Relaxed structures from a DFT study of Ga in place of Al at the 180° domain wall on (21-30) in wurtzite AlN

They can include metastable forms and reference structures, such as a clean host or a free molecule. Learned potentials proposed many of the starting structures, and made any amorphous part.

The defect with the wall at one place (Al161GaN162), relaxed in r2SCAN+rVV10:
324
Lattice="14.9181 0 0 0 8.2116 0 -0.0002 2.931 27.5021" pbc="T T T"
N 2.644 0.24 0.375
N 7.617 0.24 0.375
N 12.589 0.24 0.376
Al 4.559 0.252 0.381
Al 9.531 0.252 0.381
Al 14.504 0.252 0.381
N 0.157 1.984 0.715
Al 2.072 1.971 0.717
N 5.129 1.984 0.715
Al 7.045 1.971 0.717
N 10.102 1.984 0.715
Al 12.017 1.971 0.718
N 2.64 5.527 1.397
Al 4.56 5.529 1.405
N 7.613 5.527 1.397
Al 9.533 5.529 1.405
N 12.585 5.526 1.397
Al 14.506 5.529 1.405
N 0.17 7.279 1.711
Al 2.057 7.272 1.702
N 5.143 7.279 1.712
Al 7.03 7.273 1.703
N 10.116 7.279 1.712
Al 12.002 7.272 1.703
N 2.654 2.59 2.389
Al 4.545 2.588 2.384
N 7.627 2.59 2.389
Al 9.517 2.588 2.385
N 12.599 2.59 2.389
Al 14.49 2.588 2.384
N 0.168 4.341 2.728
Al 2.06 4.346 2.722
N 5.141 4.342 2.729
Al 7.032 4.346 2.723
N 10.113 4.341 2.729
Al 12.005 4.346 2.723
N 2.649 7.866 3.401
Al 4.546 7.868 3.406
N 7.622 7.866 3.401
Al 9.519 7.868 3.407
N 12.595 7.866 3.402
Al 14.492 7.868 3.406
N 0.164 1.415 3.741
Al 2.062 1.412 3.743
N 5.136 1.415 3.742
Al 7.034 1.412 3.743
N 10.109 1.415 3.742
Al 12.007 1.412 3.743
N 2.65 4.93 4.419
Al 4.547 4.931 4.422
N 7.623 4.93 4.42
Al 9.52 4.93 4.423
N 12.595 4.93 4.42
Al 14.492 4.931 4.421
N 0.164 6.69 4.755
Al 2.063 6.691 4.755
N 5.136 6.691 4.756
Al 7.036 6.691 4.755
N 10.109 6.691 4.757
Al 12.008 6.691 4.755
N 2.65 1.999 5.435
Al 4.548 1.999 5.435
N 7.623 1.999 5.435
Al 9.521 1.999 5.435
N 12.596 1.999 5.435
Al 14.494 1.999 5.434
N 0.164 3.758 5.772
Al 2.062 3.759 5.773
N 5.137 3.758 5.774
Al 7.035 3.759 5.774
N 10.109 3.758 5.775
Al 12.007 3.758 5.774
N 2.65 7.277 6.45
Al 14.494 7.277 6.45
Al 4.548 7.277 6.451
N 7.623 7.277 6.45
Al 9.521 7.277 6.451
N 12.596 7.277 6.451
N 0.164 0.825 6.787
Al 2.062 0.825 6.788
N 5.137 0.825 6.788
Al 7.034 0.825 6.788
N 10.11 0.825 6.789
Al 12.007 0.825 6.789
N 2.651 4.345 7.465
Al 4.548 4.345 7.467
N 7.623 4.345 7.467
Al 9.521 4.345 7.468
N 12.595 4.344 7.468
Al 14.493 4.345 7.463
N 0.164 6.103 7.803
Al 2.062 6.104 7.804
N 5.137 6.104 7.805
Al 7.035 6.104 7.805
N 10.109 6.104 7.806
Al 12.007 6.104 7.806
N 2.651 1.412 8.48
Al 4.549 1.411 8.482
N 7.624 1.412 8.481
Al 9.521 1.411 8.482
N 12.596 1.411 8.482
Al 14.494 1.411 8.48
N 0.165 3.171 8.814
Al 2.063 3.172 8.819
N 5.138 3.171 8.819
Al 7.035 3.171 8.82
N 10.109 3.171 8.821
Al 12.006 3.17 8.822
N 2.65 6.691 9.499
Al 4.55 6.691 9.5
N 7.623 6.691 9.499
Al 9.522 6.69 9.501
N 12.595 6.689 9.501
Al 14.495 6.688 9.498
N 0.165 8.447 9.831
Al 12.005 8.449 9.834
Al 2.062 8.45 9.833
N 5.137 8.451 9.835
Al 7.033 8.451 9.833
N 10.109 8.451 9.837
N 2.656 3.758 10.51
Al 4.552 3.759 10.512
N 7.62 3.756 10.514
Al 9.517 3.758 10.513
N 12.595 3.753 10.517
Al 14.492 3.761 10.502
Al 7.033 5.514 10.85
N 0.163 5.516 10.855
Al 2.062 5.514 10.851
N 5.137 5.517 10.854
N 10.107 5.515 10.856
Al 12.003 5.512 10.852
N 2.661 9.038 11.525
Al 4.551 9.035 11.533
N 7.624 9.039 11.527
Al 9.515 9.034 11.533
N 12.599 9.038 11.529
Al 14.49 9.029 11.526
N 0.187 2.566 11.82
Al 2.072 2.582 11.865
N 5.14 2.582 11.868
Al 7.032 2.583 11.873
N 10.104 2.579 11.864
Al 11.993 2.578 11.871
N 2.662 6.106 12.544
N 7.626 6.103 12.546
N 12.6 6.1 12.548
Al 14.486 6.118 12.549
Al 4.547 6.111 12.554
Al 9.512 6.11 12.555
N 0.155 7.861 12.858
Al 2.076 7.855 12.851
N 5.128 7.857 12.862
Al 7.047 7.853 12.854
N 10.095 7.856 12.86
Al 12.015 7.851 12.855
N 2.643 3.188 13.541
Al 4.56 3.199 13.541
N 7.615 3.185 13.544
Al 9.534 3.198 13.542
Ga 14.518 3.199 13.534
N 12.531 3.175 13.555
Al 2.084 4.926 13.88
N 5.13 4.931 13.884
Al 7.046 4.918 13.879
N 10.093 4.934 13.886
Al 12.005 4.92 13.881
N 0.174 4.974 13.889
N 12.111 8.443 14.637
Al 0.258 8.451 14.643
N 2.172 8.451 14.634
Al 5.231 8.464 14.64
N 7.145 8.451 14.634
Al 10.198 8.461 14.641
Al 2.743 1.972 14.976
N 4.658 1.985 14.974
Al 7.717 1.971 14.977
N 9.631 1.983 14.976
Al 12.676 1.964 14.985
N 14.586 1.953 15.011
Al 0.264 5.532 15.677
N 2.184 5.527 15.662
Al 5.228 5.529 15.665
N 7.148 5.526 15.657
Al 10.196 5.529 15.668
N 12.117 5.523 15.659
Al 2.762 7.275 15.965
N 4.647 7.28 15.972
Al 7.729 7.272 15.964
N 9.615 7.278 15.974
Al 12.703 7.268 15.965
N 14.59 7.275 15.979
Al 5.244 2.587 16.645
Al 10.213 2.587 16.648
Al 0.271 2.585 16.658
N 2.162 2.589 16.65
N 7.134 2.588 16.65
N 12.102 2.587 16.657
Al 2.759 4.345 16.986
N 4.65 4.341 16.991
Al 7.727 4.345 16.984
N 9.618 4.34 16.992
Al 12.699 4.343 16.984
N 14.593 4.339 16.991
Al 0.269 7.868 17.672
N 2.166 7.866 17.663
Al 5.242 7.868 17.668
N 7.138 7.865 17.663
Al 10.214 7.867 17.668
N 12.111 7.864 17.664
Al 2.754 9.623 18.006
N 4.652 9.626 18.004
Al 7.726 9.623 18.005
N 9.623 9.625 18.006
Al 12.698 9.622 18.008
N 14.596 9.624 18.013
Al 0.268 4.929 18.686
N 2.165 4.929 18.682
Al 5.242 4.93 18.684
N 7.138 4.929 18.682
Al 10.214 4.929 18.684
N 12.111 4.929 18.682
Al 2.753 6.691 19.017
N 4.652 6.69 19.017
Al 7.726 6.69 19.017
N 9.625 6.689 19.018
Al 12.698 6.689 19.018
N 14.597 6.689 19.02
Al 0.267 10.209 19.703
N 2.166 10.21 19.699
Al 5.24 10.21 19.698
N 7.138 10.21 19.698
Al 10.212 10.209 19.699
N 12.11 10.209 19.7
Al 2.754 3.758 20.036
N 4.651 3.757 20.036
Al 7.726 3.757 20.035
N 9.624 3.757 20.036
Al 12.698 3.757 20.036
N 14.597 3.757 20.038
Al 0.267 7.276 20.714
N 2.165 7.276 20.712
Al 5.24 7.276 20.712
N 7.138 7.276 20.712
Al 10.213 7.276 20.713
N 12.111 7.276 20.713
Al 2.754 9.036 21.052
N 4.652 9.036 21.052
Al 7.726 9.036 21.052
N 9.624 9.035 21.053
Al 12.699 9.035 21.053
N 14.597 9.035 21.055
Al 0.267 4.343 21.73
N 2.165 4.344 21.729
Al 5.24 4.343 21.729
N 7.138 4.343 21.728
Al 10.213 4.343 21.729
N 12.11 4.343 21.729
Al 2.754 6.103 22.066
N 4.652 6.103 22.066
Al 7.726 6.103 22.066
N 9.624 6.102 22.067
Al 12.699 6.102 22.067
N 14.597 6.102 22.067
Al 0.267 9.622 22.749
N 2.166 9.622 22.747
Al 5.239 9.622 22.747
N 7.138 9.622 22.746
Al 10.212 9.622 22.747
N 12.111 9.622 22.747
Al 2.755 3.171 23.08
N 4.652 3.171 23.082
Al 7.728 3.171 23.08
N 9.624 3.171 23.083
Al 12.7 3.171 23.08
N 14.597 3.171 23.084
Al 0.268 6.689 23.759
N 2.166 6.687 23.76
Al 5.241 6.689 23.758
N 7.138 6.687 23.76
Al 10.213 6.689 23.759
N 12.111 6.687 23.76
Al 2.756 8.445 24.096
N 4.653 8.447 24.101
Al 7.728 8.445 24.096
N 9.625 8.447 24.101
Al 12.701 8.445 24.096
N 14.598 8.447 24.102
Al 0.27 3.755 24.78
N 2.161 3.76 24.773
Al 5.242 3.755 24.779
N 7.134 3.76 24.773
Al 10.215 3.755 24.78
N 12.107 3.76 24.774
Al 2.758 5.513 25.117
N 4.648 5.512 25.112
Al 7.73 5.513 25.117
N 9.621 5.512 25.113
Al 12.703 5.513 25.117
N 14.594 5.512 25.113
Al 0.272 9.04 25.8
N 2.159 9.034 25.791
Al 5.245 9.04 25.799
N 7.132 9.034 25.791
Al 10.218 9.04 25.8
N 12.104 9.034 25.791
Al 2.742 10.784 26.097
N 4.662 10.787 26.105
Al 7.715 10.784 26.097
N 9.635 10.786 26.105
Al 12.687 10.783 26.097
N 14.607 10.786 26.105
Al 0.257 6.131 26.784
N 2.173 6.117 26.787
Al 5.23 6.131 26.784
N 7.145 6.117 26.787
Al 10.203 6.13 26.785
N 12.118 6.117 26.787
Al 2.744 7.849 27.121
Al 7.716 7.849 27.121
Al 12.689 7.849 27.122
N 4.658 7.861 27.127
N 9.631 7.861 27.128
N 14.604 7.861 27.127

The defect with the wall at one place (Al161GaN162), relaxed in r2SCAN+rVV10:
324
Lattice="14.9181 0 0 0 8.2116 0 -0.0002 2.931 27.5021" pbc="T T T"
N 2.644 0.24 0.375
N 7.617 0.24 0.375
N 12.589 0.24 0.375
Al 4.559 0.252 0.381
Al 9.531 0.252 0.381
Al 14.504 0.252 0.381
N 0.157 1.984 0.715
Al 2.072 1.971 0.718
N 5.129 1.984 0.715
Al 7.045 1.971 0.718
N 10.102 1.984 0.715
Al 12.017 1.971 0.718
N 2.64 5.526 1.397
Al 4.56 5.529 1.406
N 7.613 5.526 1.398
Al 9.533 5.529 1.406
N 12.585 5.526 1.397
Al 14.505 5.529 1.405
N 0.17 7.279 1.711
Al 2.057 7.272 1.703
N 5.143 7.279 1.712
Al 7.03 7.272 1.703
N 10.115 7.279 1.712
Al 12.002 7.272 1.702
N 2.654 2.59 2.389
Al 4.544 2.588 2.385
N 7.626 2.589 2.39
Al 9.517 2.588 2.385
N 12.599 2.589 2.389
Al 14.49 2.588 2.384
N 0.168 4.341 2.729
Al 2.059 4.346 2.723
N 5.141 4.341 2.73
Al 7.032 4.346 2.723
N 10.113 4.341 2.73
Al 12.005 4.346 2.723
N 2.649 7.866 3.401
Al 4.546 7.868 3.406
N 7.622 7.866 3.401
Al 9.518 7.868 3.406
N 12.594 7.866 3.401
Al 14.491 7.868 3.406
N 0.163 1.414 3.741
Al 2.061 1.412 3.743
N 5.136 1.415 3.742
Al 7.034 1.412 3.744
N 10.109 1.415 3.743
Al 12.006 1.412 3.743
N 2.65 4.93 4.42
Al 4.546 4.93 4.423
N 7.622 4.93 4.42
Al 9.519 4.93 4.423
N 12.595 4.93 4.42
Al 14.492 4.93 4.422
N 0.163 6.691 4.755
Al 2.062 6.691 4.755
N 5.136 6.691 4.756
Al 7.035 6.691 4.755
N 10.108 6.691 4.756
Al 12.008 6.691 4.755
N 2.65 1.999 5.436
Al 4.547 1.999 5.436
N 7.622 1.999 5.436
Al 9.52 1.999 5.436
N 12.595 1.999 5.436
Al 14.493 1.999 5.434
N 0.164 3.758 5.772
Al 2.061 3.758 5.774
N 5.136 3.758 5.775
Al 7.034 3.758 5.774
N 10.109 3.758 5.775
Al 12.006 3.758 5.774
N 2.649 7.277 6.449
N 7.622 7.277 6.45
N 12.595 7.277 6.449
Al 14.493 7.277 6.449
Al 4.547 7.277 6.45
Al 9.52 7.277 6.45
N 0.163 0.825 6.788
Al 2.061 0.825 6.789
N 5.136 0.825 6.79
Al 7.034 0.825 6.79
N 10.109 0.825 6.79
Al 12.007 0.825 6.789
N 2.65 4.344 7.467
Al 4.547 4.344 7.468
N 7.622 4.344 7.468
Al 9.52 4.344 7.468
N 12.595 4.344 7.467
Al 14.493 4.344 7.464
N 0.163 6.103 7.802
Al 2.061 6.104 7.803
N 5.136 6.104 7.804
Al 7.033 6.104 7.804
N 10.108 6.104 7.804
Al 12.006 6.104 7.803
N 2.649 1.412 8.483
Al 4.547 1.412 8.483
N 7.622 1.412 8.483
Al 9.52 1.411 8.483
N 12.595 1.411 8.483
Al 14.493 1.411 8.481
N 0.164 3.172 8.816
Al 2.062 3.172 8.821
N 5.136 3.171 8.822
Al 7.033 3.171 8.821
N 10.108 3.171 8.823
Al 12.006 3.171 8.821
N 2.65 6.69 9.496
Al 4.547 6.69 9.498
N 7.622 6.691 9.497
Al 9.52 6.69 9.498
N 12.594 6.689 9.497
Al 14.493 6.688 9.495
N 0.163 8.445 9.832
Al 2.062 8.449 9.837
N 5.136 8.449 9.836
Al 7.033 8.449 9.836
N 10.108 8.449 9.837
Al 12.005 8.449 9.836
N 2.654 3.76 10.514
Al 4.551 3.759 10.517
N 7.619 3.758 10.516
Al 9.517 3.758 10.516
N 12.593 3.757 10.516
Al 14.493 3.76 10.507
Al 7.032 5.519 10.849
Al 12.003 5.518 10.85
N 0.163 5.519 10.851
Al 2.061 5.518 10.851
N 5.136 5.52 10.852
N 10.106 5.518 10.854
N 2.654 9.032 11.529
Al 4.55 9.035 11.529
N 7.619 9.033 11.53
Al 9.515 9.035 11.529
N 12.593 9.034 11.53
Al 14.491 9.032 11.522
N 0.18 2.57 11.827
Al 2.07 2.58 11.863
N 5.134 2.583 11.873
Al 7.031 2.581 11.867
N 10.098 2.582 11.869
Al 11.991 2.578 11.859
N 2.658 6.109 12.543
Al 4.548 6.103 12.55
N 7.623 6.107 12.543
N 12.596 6.107 12.544
Al 14.489 6.111 12.545
Al 9.513 6.104 12.55
N 0.167 7.865 12.882
Al 2.06 7.862 12.889
N 5.141 7.86 12.884
Al 7.029 7.86 12.889
N 10.109 7.86 12.885
Al 12 7.862 12.889
N 2.654 3.17 13.564
Al 4.543 3.176 13.572
N 7.627 3.169 13.563
Al 9.514 3.176 13.572
N 12.544 3.168 13.562
Ga 14.481 3.175 13.569
Al 2.082 4.925 13.872
N 5.125 4.923 13.878
Al 7.046 4.919 13.87
N 10.086 4.927 13.88
Al 12.003 4.927 13.869
N 0.168 4.964 13.883
N 2.649 8.462 14.56
Al 4.562 8.477 14.557
N 7.611 8.462 14.56
Al 9.525 8.476 14.558
N 12.586 8.462 14.56
Al 14.502 8.468 14.559
N 0.172 1.968 14.931
Al 2.081 1.982 14.9
N 5.129 1.998 14.902
Al 7.044 1.985 14.896
N 10.091 1.995 14.905
Al 12.003 1.978 14.9
Al 0.265 5.535 15.666
N 2.18 5.52 15.656
Al 5.23 5.53 15.657
N 7.145 5.517 15.65
Al 10.196 5.531 15.659
N 12.112 5.518 15.65
Al 7.713 7.249 15.995
Al 12.687 7.247 15.995
Al 2.749 7.251 15.996
N 4.664 7.264 15.993
N 9.629 7.264 15.993
N 14.602 7.261 15.998
Al 0.263 2.595 16.694
N 2.184 2.594 16.68
Al 5.228 2.595 16.683
N 7.149 2.592 16.674
Al 10.196 2.596 16.685
N 12.117 2.591 16.674
Al 2.764 4.34 16.983
N 4.65 4.346 16.99
Al 7.729 4.338 16.98
N 9.616 4.346 16.99
Al 12.704 4.337 16.976
N 14.592 4.344 16.988
Al 0.272 7.868 17.664
N 2.163 7.869 17.668
Al 5.246 7.866 17.664
N 7.136 7.867 17.668
Al 10.216 7.866 17.663
N 12.106 7.867 17.667
Al 2.76 9.624 18.004
N 4.651 9.619 18.009
Al 7.728 9.624 18.001
N 9.619 9.619 18.009
Al 12.701 9.624 18.001
N 14.594 9.62 18.014
Al 0.27 4.935 18.685
N 2.167 4.933 18.68
Al 5.244 4.935 18.685
N 7.14 4.933 18.679
Al 10.216 4.934 18.684
N 12.113 4.932 18.677
Al 2.755 6.691 19.022
N 4.653 6.693 19.021
Al 7.728 6.69 19.022
N 9.626 6.693 19.02
Al 12.7 6.69 19.02
N 14.598 6.693 19.021
Al 0.27 10.208 19.705
N 2.167 10.208 19.701
Al 5.243 10.208 19.703
N 7.139 10.208 19.699
Al 10.215 10.208 19.702
N 12.111 10.208 19.698
Al 2.754 3.758 20.033
N 4.653 3.757 20.034
Al 7.727 3.758 20.032
N 9.626 3.757 20.033
Al 12.699 3.757 20.031
N 14.598 3.757 20.034
Al 0.268 7.277 20.714
N 2.166 7.278 20.714
Al 5.241 7.277 20.714
N 7.139 7.277 20.714
Al 10.214 7.277 20.714
N 12.112 7.277 20.713
Al 2.755 9.036 21.054
N 4.653 9.036 21.055
Al 7.727 9.036 21.053
N 9.625 9.036 21.055
Al 12.7 9.036 21.053
N 14.598 9.036 21.056
Al 0.268 4.343 21.729
N 2.166 4.344 21.727
Al 5.241 4.343 21.728
N 7.139 4.344 21.727
Al 10.213 4.343 21.728
N 12.111 4.343 21.726
Al 2.754 6.103 22.067
N 4.652 6.102 22.067
Al 7.727 6.103 22.067
N 9.625 6.102 22.067
Al 12.7 6.102 22.067
N 14.598 6.102 22.067
Al 0.267 9.622 22.75
N 2.166 9.623 22.748
Al 5.24 9.622 22.749
N 7.139 9.622 22.748
Al 10.213 9.622 22.749
N 12.111 9.622 22.747
Al 2.756 3.171 23.08
N 4.652 3.172 23.082
Al 7.728 3.171 23.079
N 9.625 3.172 23.082
Al 12.701 3.171 23.079
N 14.598 3.172 23.082
Al 0.268 6.689 23.759
N 2.166 6.687 23.76
Al 5.241 6.689 23.759
N 7.139 6.687 23.76
Al 10.214 6.689 23.759
N 12.111 6.687 23.76
Al 2.756 8.445 24.097
N 4.653 8.447 24.102
Al 7.729 8.445 24.097
N 9.626 8.447 24.102
Al 12.702 8.445 24.096
N 14.598 8.447 24.102
Al 0.27 3.755 24.78
N 2.162 3.76 24.773
Al 5.243 3.756 24.78
N 7.134 3.76 24.773
Al 10.215 3.755 24.779
N 12.107 3.76 24.773
Al 2.758 5.513 25.118
N 4.648 5.512 25.113
Al 7.731 5.513 25.118
N 9.621 5.512 25.113
Al 12.703 5.513 25.117
N 14.594 5.512 25.113
Al 0.273 9.04 25.8
N 2.159 9.034 25.792
Al 5.245 9.04 25.8
N 7.132 9.034 25.791
Al 10.218 9.04 25.8
N 12.104 9.034 25.791
Al 2.742 10.784 26.097
N 4.662 10.787 26.105
Al 7.715 10.784 26.097
N 9.635 10.787 26.105
Al 12.687 10.784 26.097
N 14.608 10.787 26.105
Al 0.258 6.13 26.785
N 2.173 6.117 26.787
Al 5.23 6.13 26.785
N 7.146 6.117 26.788
Al 10.203 6.13 26.785
N 12.118 6.117 26.787
Al 2.744 7.849 27.122
Al 7.716 7.849 27.122
Al 12.689 7.849 27.122
N 4.658 7.861 27.128
N 9.631 7.861 27.128
N 14.604 7.861 27.128

The defect with the wall at one place (Al161GaN162), relaxed in r2SCAN+rVV10:
324
Lattice="14.9181 0 0 0 8.2116 0 -0.0002 2.931 27.5021" pbc="T T T"
N 2.644 0.24 0.375
N 7.617 0.24 0.375
N 12.589 0.24 0.375
Al 4.559 0.252 0.381
Al 9.531 0.252 0.381
Al 14.504 0.252 0.381
N 0.157 1.984 0.715
Al 2.072 1.971 0.718
N 5.129 1.984 0.715
Al 7.045 1.971 0.718
N 10.102 1.984 0.716
Al 12.017 1.971 0.718
N 2.64 5.527 1.397
Al 4.56 5.529 1.405
N 7.613 5.526 1.397
Al 9.533 5.529 1.405
N 12.585 5.526 1.397
Al 14.505 5.529 1.405
N 0.17 7.279 1.711
Al 2.057 7.272 1.703
N 5.143 7.279 1.712
Al 7.03 7.272 1.703
N 10.116 7.279 1.712
Al 12.002 7.272 1.703
N 2.654 2.59 2.39
Al 4.544 2.588 2.385
N 7.626 2.589 2.39
Al 9.517 2.588 2.385
N 12.599 2.589 2.39
Al 14.49 2.588 2.385
N 0.168 4.341 2.728
Al 2.06 4.346 2.723
N 5.141 4.341 2.729
Al 7.032 4.346 2.723
N 10.113 4.341 2.729
Al 12.005 4.346 2.723
N 2.649 7.866 3.401
Al 4.546 7.868 3.407
N 7.622 7.866 3.401
Al 9.519 7.868 3.407
N 12.594 7.866 3.401
Al 14.491 7.868 3.406
N 0.163 1.414 3.742
Al 2.061 1.412 3.744
N 5.136 1.415 3.743
Al 7.034 1.412 3.744
N 10.109 1.415 3.743
Al 12.007 1.412 3.744
N 2.65 4.93 4.419
Al 4.546 4.93 4.423
N 7.622 4.93 4.42
Al 9.519 4.93 4.423
N 12.595 4.93 4.42
Al 14.492 4.931 4.421
N 0.163 6.691 4.755
Al 2.062 6.691 4.755
N 5.136 6.691 4.756
Al 7.035 6.691 4.755
N 10.109 6.691 4.756
Al 12.008 6.691 4.755
N 2.65 1.999 5.436
Al 4.548 1.999 5.436
N 7.622 1.999 5.436
Al 9.52 1.999 5.436
N 12.595 1.999 5.436
Al 14.493 1.999 5.435
N 0.164 3.758 5.772
Al 2.062 3.759 5.773
N 5.136 3.758 5.775
Al 7.034 3.759 5.774
N 10.109 3.758 5.775
Al 12.007 3.759 5.773
N 2.649 7.277 6.45
Al 14.493 7.277 6.45
Al 4.547 7.277 6.451
N 7.622 7.277 6.45
Al 9.52 7.277 6.451
N 12.595 7.277 6.45
N 0.163 0.825 6.788
Al 2.061 0.825 6.79
N 5.136 0.825 6.79
Al 7.034 0.825 6.79
N 10.109 0.825 6.79
Al 12.007 0.825 6.79
N 2.65 4.345 7.466
Al 4.547 4.345 7.467
N 7.622 4.345 7.467
Al 9.52 4.345 7.467
N 12.595 4.345 7.466
Al 14.493 4.345 7.463
N 0.163 6.103 7.803
Al 2.061 6.104 7.804
N 5.136 6.104 7.805
Al 7.034 6.104 7.805
N 10.109 6.104 7.805
Al 12.006 6.104 7.805
N 2.649 1.412 8.483
Al 4.547 1.411 8.483
N 7.622 1.411 8.483
Al 9.52 1.411 8.483
N 12.595 1.411 8.483
Al 14.494 1.411 8.482
N 0.164 3.172 8.814
Al 2.062 3.172 8.82
N 5.137 3.171 8.82
Al 7.033 3.171 8.82
N 10.108 3.171 8.821
Al 12.006 3.171 8.82
N 2.649 6.69 9.498
Al 4.547 6.691 9.498
N 7.622 6.691 9.498
Al 9.52 6.69 9.499
N 12.594 6.69 9.499
Al 14.493 6.689 9.496
N 0.163 8.446 9.834
Al 2.062 8.45 9.838
N 5.136 8.45 9.838
Al 7.033 8.45 9.837
N 10.108 8.45 9.839
Al 12.006 8.449 9.837
N 2.655 3.76 10.511
Al 4.55 3.758 10.514
N 7.619 3.758 10.513
Al 9.516 3.758 10.513
N 12.594 3.757 10.514
Al 14.492 3.76 10.504
N 0.163 5.517 10.853
Al 2.063 5.517 10.854
N 5.137 5.518 10.852
Al 7.033 5.518 10.852
N 10.107 5.517 10.854
Al 12.005 5.516 10.854
N 2.654 9.034 11.532
Al 4.551 9.035 11.534
N 7.619 9.036 11.533
Al 9.516 9.035 11.533
N 12.593 9.037 11.532
Al 14.493 9.032 11.527
N 0.18 2.573 11.825
Al 2.07 2.585 11.862
N 5.135 2.586 11.869
Al 7.032 2.586 11.867
N 10.098 2.585 11.866
Al 11.992 2.583 11.859
N 2.654 6.104 12.545
Al 4.549 6.105 12.545
N 7.619 6.101 12.546
Al 9.515 6.105 12.545
N 12.593 6.101 12.548
Al 14.492 6.112 12.543
N 0.163 7.868 12.887
Al 2.061 7.861 12.884
N 5.136 7.862 12.889
Al 7.03 7.859 12.883
N 10.105 7.863 12.889
Al 12.002 7.861 12.883
N 2.652 3.174 13.562
Al 4.546 3.17 13.568
N 7.625 3.174 13.561
Al 9.517 3.17 13.568
N 12.541 3.173 13.56
Ga 14.483 3.171 13.565
Al 2.068 4.933 13.907
N 5.139 4.927 13.901
Al 7.03 4.928 13.905
N 10.102 4.931 13.902
Al 11.99 4.935 13.907
N 0.183 4.97 13.909
N 2.66 8.446 14.58
N 7.626 8.447 14.579
N 12.599 8.447 14.579
Al 14.487 8.447 14.591
Al 4.545 8.454 14.588
Al 9.511 8.453 14.589
N 0.167 1.963 14.924
Al 2.081 1.985 14.891
N 5.125 1.99 14.895
Al 7.046 1.987 14.886
N 10.087 1.988 14.899
Al 12.003 1.98 14.891
N 2.649 5.533 15.579
Al 4.563 5.545 15.575
N 7.611 5.531 15.577
Al 9.525 5.546 15.576
N 12.586 5.53 15.576
Al 14.502 5.549 15.582
N 0.158 7.276 15.923
Al 2.073 7.264 15.913
N 5.131 7.277 15.918
Al 7.044 7.264 15.912
N 10.1 7.276 15.918
Al 12.015 7.262 15.912
Al 0.264 2.597 16.685
N 2.179 2.587 16.673
Al 5.23 2.597 16.674
N 7.145 2.584 16.668
Al 10.196 2.598 16.676
N 12.112 2.583 16.668
Al 2.749 4.319 17.012
N 4.664 4.33 17.009
Al 7.713 4.316 17.011
N 9.629 4.331 17.008
Al 12.687 4.313 17.009
N 14.603 4.328 17.009
Al 0.257 7.876 17.701
N 2.177 7.873 17.692
Al 5.229 7.874 17.699
N 7.149 7.871 17.69
Al 10.2 7.875 17.699
N 12.12 7.871 17.689
Al 2.762 9.618 17.999
N 4.648 9.624 18.006
Al 7.731 9.617 17.997
N 9.617 9.624 18.007
Al 12.704 9.617 17.996
N 14.591 9.624 18.011
Al 0.272 4.934 18.678
N 2.163 4.936 18.683
Al 5.245 4.934 18.679
N 7.135 4.935 18.683
Al 10.216 4.933 18.677
N 12.107 4.934 18.681
Al 2.757 6.692 19.017
N 4.649 6.687 19.023
Al 7.729 6.691 19.017
N 9.621 6.687 19.023
Al 12.701 6.691 19.015
N 14.593 6.687 19.023
Al 0.27 10.213 19.704
N 2.167 10.211 19.697
Al 5.243 10.213 19.701
N 7.14 10.211 19.696
Al 10.215 10.213 19.701
N 12.112 10.21 19.695
Al 2.755 3.758 20.036
N 4.653 3.76 20.035
Al 7.728 3.757 20.036
N 9.625 3.76 20.035
Al 12.7 3.757 20.035
N 14.598 3.76 20.036
Al 0.269 7.276 20.717
N 2.166 7.276 20.714
Al 5.242 7.276 20.717
N 7.139 7.275 20.714
Al 10.215 7.276 20.717
N 12.111 7.275 20.713
Al 7.726 9.036 21.05
Al 12.699 9.036 21.049
Al 2.754 9.036 21.05
N 4.653 9.036 21.051
N 9.626 9.036 21.051
N 14.598 9.036 21.053
Al 0.268 4.344 21.729
N 2.166 4.344 21.728
Al 5.241 4.344 21.729
N 7.138 4.344 21.728
Al 10.213 4.343 21.729
N 12.111 4.344 21.727
Al 2.754 6.103 22.068
N 4.652 6.103 22.068
Al 7.727 6.103 22.067
N 9.625 6.102 22.068
Al 12.699 6.103 22.067
N 14.597 6.103 22.069
Al 0.267 9.622 22.748
N 2.166 9.622 22.746
Al 5.24 9.622 22.747
N 7.139 9.622 22.746
Al 10.212 9.622 22.747
N 12.112 9.622 22.745
Al 2.756 3.171 23.08
N 4.652 3.171 23.082
Al 7.728 3.171 23.079
N 9.625 3.171 23.082
Al 12.701 3.171 23.079
N 14.598 3.171 23.082
Al 0.268 6.689 23.76
N 2.166 6.687 23.761
Al 5.241 6.689 23.76
N 7.139 6.687 23.761
Al 10.214 6.689 23.76
N 12.111 6.687 23.761
Al 2.756 8.445 24.096
N 4.653 8.447 24.101
Al 7.729 8.445 24.096
N 9.626 8.447 24.101
Al 12.701 8.445 24.095
N 14.598 8.447 24.101
Al 0.27 3.755 24.78
N 2.162 3.76 24.773
Al 5.243 3.755 24.78
N 7.134 3.76 24.773
Al 10.215 3.755 24.78
N 12.107 3.76 24.773
Al 2.758 5.513 25.118
N 4.648 5.512 25.113
Al 7.731 5.513 25.118
N 9.621 5.512 25.113
Al 12.703 5.513 25.118
N 14.594 5.512 25.113
Al 0.273 9.041 25.8
N 2.159 9.034 25.791
Al 5.245 9.041 25.8
N 7.132 9.034 25.791
Al 10.218 9.041 25.8
N 12.105 9.034 25.791
Al 2.742 10.784 26.097
N 4.662 10.787 26.105
Al 7.715 10.784 26.097
N 9.635 10.787 26.105
Al 12.687 10.784 26.097
N 14.608 10.787 26.105
Al 0.258 6.13 26.785
N 2.173 6.117 26.788
Al 5.23 6.13 26.785
N 7.146 6.117 26.788
Al 10.203 6.13 26.785
N 12.118 6.117 26.788
Al 2.744 7.849 27.122
Al 7.716 7.849 27.122
Al 12.689 7.849 27.121
N 4.659 7.861 27.127
N 9.631 7.861 27.127
N 14.604 7.861 27.127
